Relaxed structures from a DFT study of these cases:
- 1-hexene adsorbed on bare Cu(111)
- the reaction BuCHCH2 → C6H11* + H* (by C-H scission; BuCHCH2 = 1-hexene) on bare Cu(111)

They can include metastable forms and reference structures, such as a clean host or a free molecule. Learned potentials proposed many of the starting structures, and made any amorphous part.

A slab (C6Cu64H12), relaxed in r2SCAN+rVV10 with the first 32 atoms held:
82
Lattice="10.07 0 0 -5.035 8.7209 0 0 0 27.5" pbc="T T F"
Cu 0 1.454 6
Cu 2.518 1.454 6
Cu 5.035 1.454 6
Cu 7.552 1.454 6
Cu -1.259 3.634 6
Cu 1.259 3.634 6
Cu 3.776 3.634 6
Cu 6.294 3.634 6
Cu -2.518 5.814 6
Cu 0 5.814 6
Cu 2.518 5.814 6
Cu 5.035 5.814 6
Cu -3.776 7.994 6
Cu -1.259 7.994 6
Cu 1.259 7.994 6
Cu 3.776 7.994 6
Cu 1.259 0.727 8.056
Cu 3.776 0.727 8.056
Cu 6.294 0.727 8.056
Cu 8.811 0.727 8.056
Cu 0 2.907 8.056
Cu 2.518 2.907 8.056
Cu 5.035 2.907 8.056
Cu 7.552 2.907 8.056
Cu -1.259 5.087 8.056
Cu 1.259 5.087 8.056
Cu 3.776 5.087 8.056
Cu 6.294 5.087 8.056
Cu -2.518 7.267 8.056
Cu 0 7.267 8.056
Cu 2.518 7.267 8.056
Cu 5.035 7.267 8.056
Cu 2.51 0.001 10.094
Cu 5.028 0.004 10.095
Cu 7.543 0.001 10.095
Cu 10.059 0.004 10.09
Cu 1.245 2.187 10.092
Cu 3.77 2.184 10.096
Cu 6.288 2.185 10.096
Cu 8.802 2.183 10.091
Cu -0.01 4.384 10.132
Cu 2.508 4.366 10.094
Cu 5.028 4.366 10.096
Cu 7.544 4.364 10.094
Cu -1.247 6.532 10.145
Cu 1.231 6.531 10.138
Cu 3.77 6.549 10.088
Cu 6.284 6.547 10.088
Cu -0.015 1.452 12.122
Cu 2.505 1.465 12.119
Cu 5.029 1.467 12.127
Cu 7.539 1.454 12.14
Cu -1.291 3.618 12.111
Cu 1.263 3.629 12.112
Cu 3.776 3.637 12.131
Cu 6.279 3.637 12.139
Cu -2.562 5.815 12.111
Cu 2.544 5.824 12.106
Cu 5.023 5.82 12.138
Cu -3.797 8.001 12.12
Cu -1.267 8.014 12.119
Cu 1.252 8.008 12.128
Cu 3.765 8.002 12.136
Cu -0.015 5.808 12.376
H -1.359 8.535 14.271
H 1.243 4.487 14.368
C 0.211 4.83 14.392
H -0.547 4.062 14.526
H -2.227 6.113 14.583
H 2.105 1.753 14.747
C -0.086 6.14 14.66
H 0.735 6.851 14.745
H -3.719 8.086 14.812
C -1.425 6.578 15.177
C -1.624 8.083 15.246
C -3.049 8.484 15.589
C 1.808 1.27 15.686
H 0.767 1.539 15.878
H -0.918 8.519 15.964
H -1.537 6.161 16.189
H 2.424 1.693 16.483
H -3.354 8.005 16.527

A slab (C6Cu64H12), relaxed in r2SCAN+rVV10 with the first 32 atoms held:
82
Lattice="10.07 0 0 -5.035 8.7209 0 0 0 27.5" pbc="T T F"
Cu 0 1.454 6
Cu 2.518 1.454 6
Cu 5.035 1.454 6
Cu 7.552 1.454 6
Cu -1.259 3.634 6
Cu 1.259 3.634 6
Cu 3.776 3.634 6
Cu 6.294 3.634 6
Cu -2.518 5.814 6
Cu 0 5.814 6
Cu 2.518 5.814 6
Cu 5.035 5.814 6
Cu -3.776 7.994 6
Cu -1.259 7.994 6
Cu 1.259 7.994 6
Cu 3.776 7.994 6
Cu 1.259 0.727 8.056
Cu 3.776 0.727 8.056
Cu 6.294 0.727 8.056
Cu 8.811 0.727 8.056
Cu 0 2.907 8.056
Cu 2.518 2.907 8.056
Cu 5.035 2.907 8.056
Cu 7.552 2.907 8.056
Cu -1.259 5.087 8.056
Cu 1.259 5.087 8.056
Cu 3.776 5.087 8.056
Cu 6.294 5.087 8.056
Cu -2.518 7.267 8.056
Cu 0 7.267 8.056
Cu 2.518 7.267 8.056
Cu 5.035 7.267 8.056
Cu 7.546 0.008 10.09
Cu 10.06 0.006 10.088
Cu 1.25 2.179 10.091
Cu 3.768 2.182 10.094
Cu 6.288 2.185 10.094
Cu 8.801 2.185 10.091
Cu -0.012 4.365 10.09
Cu 2.509 4.365 10.095
Cu 5.03 4.365 10.097
Cu 7.546 4.367 10.094
Cu 1.249 6.544 10.097
Cu 3.771 6.546 10.096
Cu 6.286 6.542 10.093
Cu -1.269 6.572 10.146
Cu -2.51 8.714 10.131
Cu -0.027 8.716 10.138
Cu -0.017 1.457 12.126
Cu 2.499 1.473 12.111
Cu 5.04 1.482 12.117
Cu 7.544 1.459 12.135
Cu -1.275 3.631 12.123
Cu 1.25 3.632 12.118
Cu 3.77 3.647 12.125
Cu 6.286 3.642 12.14
Cu -2.539 5.812 12.128
Cu -0.007 5.808 12.117
Cu 2.518 5.815 12.125
Cu 5.023 5.814 12.141
Cu -3.823 7.986 12.104
Cu 1.281 7.995 12.11
Cu 3.766 8 12.139
Cu -1.266 8.007 12.377
H 0.039 5.275 14.266
C 3.536 0.275 14.397
H 2.507 0.626 14.374
H 4.301 1.034 14.54
H 0.928 7.688 14.584
H 1.585 3.322 14.737
H -2.04 6.976 14.736
C -1.214 7.681 14.656
H 2.403 5.703 14.817
C 0.305 5.723 15.243
C 0.121 7.23 15.176
C 1.726 5.307 15.589
C 1.888 3.797 15.679
H 2.925 3.514 15.869
H -0.406 5.292 15.958
H 0.234 7.644 16.188
H 1.266 3.377 16.473
H 2.031 5.778 16.53

A slab (C6Cu64H12), relaxed in r2SCAN+rVV10 with the first 32 atoms held:
82
Lattice="10.07 0 0 -5.035 8.7209 0 0 0 27.5" pbc="T T F"
Cu 0 1.454 6
Cu 2.518 1.454 6
Cu 5.035 1.454 6
Cu 7.552 1.454 6
Cu -1.259 3.634 6
Cu 1.259 3.634 6
Cu 3.776 3.634 6
Cu 6.294 3.634 6
Cu -2.518 5.814 6
Cu 0 5.814 6
Cu 2.518 5.814 6
Cu 5.035 5.814 6
Cu -3.776 7.994 6
Cu -1.259 7.994 6
Cu 1.259 7.994 6
Cu 3.776 7.994 6
Cu 1.259 0.727 8.056
Cu 3.776 0.727 8.056
Cu 6.294 0.727 8.056
Cu 8.811 0.727 8.056
Cu 0 2.907 8.056
Cu 2.518 2.907 8.056
Cu 5.035 2.907 8.056
Cu 7.552 2.907 8.056
Cu -1.259 5.087 8.056
Cu 1.259 5.087 8.056
Cu 3.776 5.087 8.056
Cu 6.294 5.087 8.056
Cu -2.518 7.267 8.056
Cu 0 7.267 8.056
Cu 2.518 7.267 8.056
Cu 5.035 7.267 8.056
Cu 2.507 0.002 10.091
Cu 5.027 0.003 10.094
Cu 7.546 0.004 10.094
Cu 10.062 0.006 10.094
Cu 1.249 2.182 10.09
Cu 3.768 2.181 10.095
Cu 6.287 2.184 10.1
Cu 8.805 2.184 10.095
Cu -0.009 4.387 10.137
Cu 2.51 4.365 10.096
Cu 5.028 4.365 10.096
Cu 7.545 4.363 10.094
Cu -1.252 6.535 10.129
Cu 1.233 6.535 10.133
Cu 3.77 6.548 10.093
Cu 6.287 6.549 10.089
Cu -0.011 1.456 12.133
Cu 2.508 1.457 12.136
Cu 5.026 1.464 12.136
Cu 7.544 1.459 12.142
Cu -1.282 3.627 12.123
Cu 1.26 3.618 12.109
Cu 3.776 3.63 12.124
Cu 6.282 3.635 12.141
Cu -2.556 5.811 12.111
Cu 2.533 5.819 12.109
Cu 5.031 5.82 12.13
Cu -3.789 8.001 12.132
Cu -1.278 8.02 12.109
Cu 1.257 8.02 12.116
Cu 3.771 8.006 12.131
Cu -0.013 5.824 12.332
H 2.537 5.925 14.311
H 1.294 3.606 14.532
C -0.151 6.57 14.544
H -1.125 7.042 14.458
H -0.965 4.645 14.732
H 0.696 7.236 14.674
C -0.049 5.234 14.753
H 3.325 4.6 15.123
C 1.18 4.492 15.178
C 2.477 5.288 15.213
H 3.767 7.752 15.436
H 4.793 6.487 16.102
H 0.97 4.071 16.172
C 3.89 7.075 16.287
C 2.674 6.171 16.441
H 1.78 6.776 16.62
H 4.059 7.683 17.177
H 2.789 5.529 17.322

A slab (C6Cu64H12), relaxed in r2SCAN+rVV10 with the first 32 atoms held:
82
Lattice="10.07 0 0 -5.035 8.7209 0 0 0 27.5" pbc="T T F"
Cu 0 1.454 6
Cu 2.518 1.454 6
Cu 5.035 1.454 6
Cu 7.552 1.454 6
Cu -1.259 3.634 6
Cu 1.259 3.634 6
Cu 3.776 3.634 6
Cu 6.294 3.634 6
Cu -2.518 5.814 6
Cu 0 5.814 6
Cu 2.518 5.814 6
Cu 5.035 5.814 6
Cu -3.776 7.994 6
Cu -1.259 7.994 6
Cu 1.259 7.994 6
Cu 3.776 7.994 6
Cu 1.259 0.727 8.056
Cu 3.776 0.727 8.056
Cu 6.294 0.727 8.056
Cu 8.811 0.727 8.056
Cu 0 2.907 8.056
Cu 2.518 2.907 8.056
Cu 5.035 2.907 8.056
Cu 7.552 2.907 8.056
Cu -1.259 5.087 8.056
Cu 1.259 5.087 8.056
Cu 3.776 5.087 8.056
Cu 6.294 5.087 8.056
Cu -2.518 7.267 8.056
Cu 0 7.267 8.056
Cu 2.518 7.267 8.056
Cu 5.035 7.267 8.056
Cu 2.506 0.004 10.092
Cu 5.026 0.005 10.096
Cu 7.548 0.005 10.09
Cu 10.062 0.004 10.092
Cu 1.247 2.183 10.088
Cu 3.768 2.186 10.098
Cu 6.288 2.186 10.096
Cu 8.806 2.185 10.09
Cu -0.007 4.385 10.13
Cu 2.511 4.367 10.092
Cu 5.028 4.367 10.099
Cu 7.545 4.367 10.095
Cu -1.249 6.534 10.138
Cu 1.232 6.534 10.139
Cu 3.769 6.548 10.094
Cu 6.286 6.547 10.095
Cu -0.011 1.457 12.129
Cu 2.504 1.463 12.131
Cu 5.029 1.472 12.126
Cu 7.546 1.462 12.134
Cu -1.282 3.624 12.11
Cu 1.27 3.618 12.105
Cu 3.772 3.642 12.137
Cu 6.279 3.64 12.136
Cu -2.549 5.818 12.121
Cu 2.527 5.814 12.119
Cu 5.024 5.822 12.142
Cu -3.792 8.002 12.131
Cu -1.281 8.023 12.113
Cu 1.261 8.022 12.107
Cu 3.771 8.002 12.13
Cu -0.014 5.818 12.35
H -1.313 8.059 14.384
H -0.451 4.235 14.463
C -0.527 5.314 14.549
H 1.268 8.085 14.478
H 1.557 5.577 14.639
H 5.009 1.416 14.733
H -1.517 5.717 14.732
C 0.589 6.074 14.699
H 2.497 1.513 14.824
C 0.622 7.499 15.153
C -0.72 8.193 15.307
C 4.454 0.964 15.57
C 3.111 1.659 15.721
H 3.231 2.735 15.862
H 1.161 7.513 16.112
H -1.305 7.719 16.104
H 5.07 1.126 16.462
H 2.551 1.263 16.572

A slab (C6Cu64H12), relaxed in r2SCAN+rVV10 with the first 32 atoms held:
82
Lattice="10.07 0 0 -5.035 8.7209 0 0 0 27.5" pbc="T T F"
Cu 0 1.454 6
Cu 2.518 1.454 6
Cu 5.035 1.454 6
Cu 7.552 1.454 6
Cu -1.259 3.634 6
Cu 1.259 3.634 6
Cu 3.776 3.634 6
Cu 6.294 3.634 6
Cu -2.518 5.814 6
Cu 0 5.814 6
Cu 2.518 5.814 6
Cu 5.035 5.814 6
Cu -3.776 7.994 6
Cu -1.259 7.994 6
Cu 1.259 7.994 6
Cu 3.776 7.994 6
Cu 1.259 0.727 8.056
Cu 3.776 0.727 8.056
Cu 6.294 0.727 8.056
Cu 8.811 0.727 8.056
Cu 0 2.907 8.056
Cu 2.518 2.907 8.056
Cu 5.035 2.907 8.056
Cu 7.552 2.907 8.056
Cu -1.259 5.087 8.056
Cu 1.259 5.087 8.056
Cu 3.776 5.087 8.056
Cu 6.294 5.087 8.056
Cu -2.518 7.267 8.056
Cu 0 7.267 8.056
Cu 2.518 7.267 8.056
Cu 5.035 7.267 8.056
Cu 2.51 0.003 10.099
Cu 5.03 0.001 10.093
Cu 7.544 0.002 10.093
Cu 10.06 0.003 10.097
Cu 1.249 2.185 10.095
Cu 3.768 2.183 10.097
Cu 6.287 2.205 10.136
Cu 8.802 2.184 10.095
Cu -0.01 4.366 10.09
Cu 2.508 4.367 10.09
Cu 5.048 4.353 10.141
Cu 7.528 4.355 10.13
Cu -1.263 6.543 10.089
Cu 1.251 6.543 10.092
Cu 3.767 6.542 10.094
Cu 6.284 6.545 10.093
Cu 5.012 1.435 12.113
Cu 7.557 1.437 12.116
Cu -0.006 1.453 12.134
Cu 2.496 1.456 12.129
Cu -1.247 3.635 12.111
Cu 1.244 3.641 12.131
Cu 3.741 3.638 12.111
Cu -2.519 5.847 12.106
Cu -0.007 5.819 12.13
Cu 2.505 5.821 12.131
Cu 5.021 5.835 12.122
Cu -3.79 8.001 12.137
Cu -1.269 7.995 12.134
Cu 1.254 7.991 12.127
Cu 3.769 7.995 12.14
Cu 6.289 3.633 12.346
H 4.99 1.386 14.395
H -2.143 3.968 14.446
C 7.013 3.388 14.533
H 3.728 3.632 14.491
H 7.13 2.322 14.698
C 5.817 4.008 14.713
H 5.795 5.096 14.67
H 2.552 1.508 14.768
H -1.356 7.986 14.829
C 4.553 3.35 15.168
C 4.594 1.841 15.322
C 3.225 1.238 15.597
C -1.764 8.446 15.737
H -2.76 8.027 15.895
H 5.299 1.558 16.113
H 4.279 3.816 16.126
H 2.794 1.692 16.496
H -1.129 8.142 16.573

A slab (C6Cu64H12), relaxed in r2SCAN+rVV10 with the first 32 atoms held:
82
Lattice="10.07 0 0 -5.035 8.7209 0 0 0 27.5" pbc="T T F"
Cu 0 1.454 6
Cu 2.518 1.454 6
Cu 5.035 1.454 6
Cu 7.552 1.454 6
Cu -1.259 3.634 6
Cu 1.259 3.634 6
Cu 3.776 3.634 6
Cu 6.294 3.634 6
Cu -2.518 5.814 6
Cu 0 5.814 6
Cu 2.518 5.814 6
Cu 5.035 5.814 6
Cu -3.776 7.994 6
Cu -1.259 7.994 6
Cu 1.259 7.994 6
Cu 3.776 7.994 6
Cu 1.259 0.727 8.056
Cu 3.776 0.727 8.056
Cu 6.294 0.727 8.056
Cu 8.811 0.727 8.056
Cu 0 2.907 8.056
Cu 2.518 2.907 8.056
Cu 5.035 2.907 8.056
Cu 7.552 2.907 8.056
Cu -1.259 5.087 8.056
Cu 1.259 5.087 8.056
Cu 3.776 5.087 8.056
Cu 6.294 5.087 8.056
Cu -2.518 7.267 8.056
Cu 0 7.267 8.056
Cu 2.518 7.267 8.056
Cu 5.035 7.267 8.056
Cu 2.509 0.005 10.104
Cu 5.028 0.006 10.1
Cu 7.543 0.005 10.099
Cu 10.061 0.004 10.102
Cu 1.251 2.185 10.106
Cu 3.769 2.185 10.102
Cu 6.286 2.185 10.099
Cu 8.8 2.186 10.098
Cu -0.009 4.365 10.101
Cu 2.509 4.365 10.102
Cu 5.029 4.364 10.097
Cu 7.544 4.364 10.098
Cu -1.267 6.545 10.099
Cu 1.251 6.546 10.101
Cu 3.768 6.545 10.099
Cu 6.286 6.544 10.101
Cu -0.019 1.461 12.132
Cu 2.511 1.462 12.14
Cu 5.029 1.46 12.137
Cu 7.541 1.458 12.14
Cu -1.27 3.639 12.139
Cu 1.245 3.645 12.139
Cu 3.771 3.644 12.132
Cu 6.286 3.639 12.136
Cu -2.525 5.814 12.134
Cu -0.009 5.82 12.138
Cu 2.507 5.822 12.137
Cu 5.023 5.816 12.134
Cu -3.788 7.996 12.137
Cu -1.261 7.997 12.131
Cu 1.25 8 12.141
Cu 3.761 7.998 12.134
H 2.525 1.569 14.409
H -3.492 7.971 14.352
H 0.985 3.526 14.786
H 0.094 1.17 14.927
H -1.339 7.057 14.874
H 2.624 3.886 15.336
C 2.099 1.775 15.411
C -3.839 8.107 15.393
C 1.755 3.25 15.519
H 5.299 7.535 15.482
C 0.895 0.87 15.619
C -1.626 7.068 15.924
H 2.897 1.511 16.113
C -2.804 7.544 16.309
H 1.359 3.492 16.509
H 0.494 1.017 16.629
H -0.911 6.666 16.631
H -3.058 7.542 17.37

A slab (C6Cu64H12), relaxed in r2SCAN+rVV10 with the first 32 atoms held:
82
Lattice="10.07 0 0 -5.035 8.7209 0 0 0 27.5" pbc="T T F"
Cu 0 1.454 6
Cu 2.518 1.454 6
Cu 5.035 1.454 6
Cu 7.552 1.454 6
Cu -1.259 3.634 6
Cu 1.259 3.634 6
Cu 3.776 3.634 6
Cu 6.294 3.634 6
Cu -2.518 5.814 6
Cu 0 5.814 6
Cu 2.518 5.814 6
Cu 5.035 5.814 6
Cu -3.776 7.994 6
Cu -1.259 7.994 6
Cu 1.259 7.994 6
Cu 3.776 7.994 6
Cu 1.259 0.727 8.056
Cu 3.776 0.727 8.056
Cu 6.294 0.727 8.056
Cu 8.811 0.727 8.056
Cu 0 2.907 8.056
Cu 2.518 2.907 8.056
Cu 5.035 2.907 8.056
Cu 7.552 2.907 8.056
Cu -1.259 5.087 8.056
Cu 1.259 5.087 8.056
Cu 3.776 5.087 8.056
Cu 6.294 5.087 8.056
Cu -2.518 7.267 8.056
Cu 0 7.267 8.056
Cu 2.518 7.267 8.056
Cu 5.035 7.267 8.056
Cu 2.512 0.007 10.084
Cu 5.027 0 10.078
Cu 10.065 0.002 10.091
Cu 1.258 2.193 10.087
Cu 3.788 2.173 10.104
Cu 6.286 2.191 10.087
Cu 8.79 2.175 10.112
Cu -0.001 4.367 10.088
Cu 2.509 4.389 10.119
Cu 5.025 4.386 10.132
Cu 7.547 4.367 10.093
Cu -1.265 6.545 10.093
Cu 6.266 6.536 10.126
Cu 1.264 6.558 10.126
Cu 2.516 8.716 10.087
Cu 3.768 6.524 10.155
Cu 0.003 1.474 12.128
Cu 2.511 1.459 12.128
Cu -1.257 3.636 12.123
Cu 1.243 3.631 12.126
Cu 3.763 3.601 12.098
Cu 6.308 3.65 12.111
Cu -2.508 5.822 12.132
Cu -0.035 5.815 12.123
Cu -3.761 8.026 12.111
Cu -1.285 7.996 12.116
Cu 1.228 8.026 12.147
Cu 3.803 8.035 12.099
Cu 5.027 1.452 12.172
Cu 7.549 1.463 12.171
Cu 2.445 5.828 12.251
Cu 5.066 5.817 12.303
H 6.298 0.726 13.113
H 3.849 7.633 14.236
H 6.582 3.563 14.261
C 2.356 6.093 14.311
C 3.7 6.546 14.287
C 4.862 5.759 14.433
H 4.083 3.74 14.457
H 1.599 6.838 14.535
H 2.148 5.107 14.714
H 5.762 6.317 14.689
C 4.755 4.386 15.049
C 6.081 3.675 15.242
H 5.264 1.674 15.28
H 6.755 4.305 15.834
C 5.926 2.305 15.88
H 6.887 1.792 15.96
H 4.261 4.487 16.029
H 5.498 2.384 16.882
